Relaxed crystal structures

Ba2AgInO4 (P4/mbm), relaxed in r2SCAN:
{"group": "P4/mbm", "cell": {"a": 5.869, "c": 8.614}, "sites": [["Ag", "2a", 0, 0, 0], ["In", "2b", 0, 0, 0.5], ["Ba", "4f", 0, 0.5, 0.2765], ["O", "4e", 0, 0, 0.2343], ["O", "4h", 0.2234, 0.7234, 0.5]]}
